Be3InPSb2 (P-6m2)

This crystal was built from Zn3InPAs2 (P-6m2; itself a randomly generated crystal) by replacing Zn by Be, then replacing As by Sb.

Structure relaxed by r2SCAN in the program VASP. Relaxed separately: the machine-learned potential MACE-MPA-0.

Computing times, on virtual CPUs of a shared server
Method | k-points | One run
r2SCAN (VASP) | 12×12×4 | 2.7 min on 1 CPU
rSCAN (VASP) | 12×12×4 | 3.2 min on 2 CPUs
MACE-MPA-0 | n/a | under 1 s on 1 CPU
One run is the wall time to compute the 7-atom cell from scratch, at fixed geometry with those k-points, plus any analysis of its bands, orbitals and charges, which differs between methods.

A machine-learned potential finds that this structure, once disturbed, distorts and gains at least 25 meV per atom. The density of states is a broadened average over interpolated bands, and can be 20% or more from the value at the Fermi level itself. The formation energy's elemental references include orthorhombic P.

data_Be3InPSb2
_symmetry_space_group_name_H-M 'P-6m2'
_symmetry_Int_Tables_number 187
_cell_length_a 3.796
_cell_length_b 3.796
_cell_length_c 11.132
_cell_angle_alpha 90
_cell_angle_beta 90
_cell_angle_gamma 120
loop_
_atom_site_label
_atom_site_fract_x
_atom_site_fract_y
_atom_site_fract_z
P1 0.6667 0.3333 0.5
Be1 0.6667 0.3333 0.3088
Be2 0.3333 0.6667 0.5
Sb1 0.3333 0.6667 0.2041
In1 0 0 0

At 0 K, MACE-MPA-0 finds it unstable, with imaginary vibration at the zone centre (down to 259i cm⁻¹). In r2SCAN it is unstable against its elements.

Formation energy (eV/atom): r2SCAN gives 0.050, MACE-MPA-0 gives 0.083
Volume per atom (Å³): r2SCAN gives 19.85, MACE-MPA-0 gives 19.83
Density of states at E_F (states/eV per atom): r2SCAN gives 0.23

It has no band gap in r2SCAN, and the states at the Fermi level are mainly Sb p and Be p.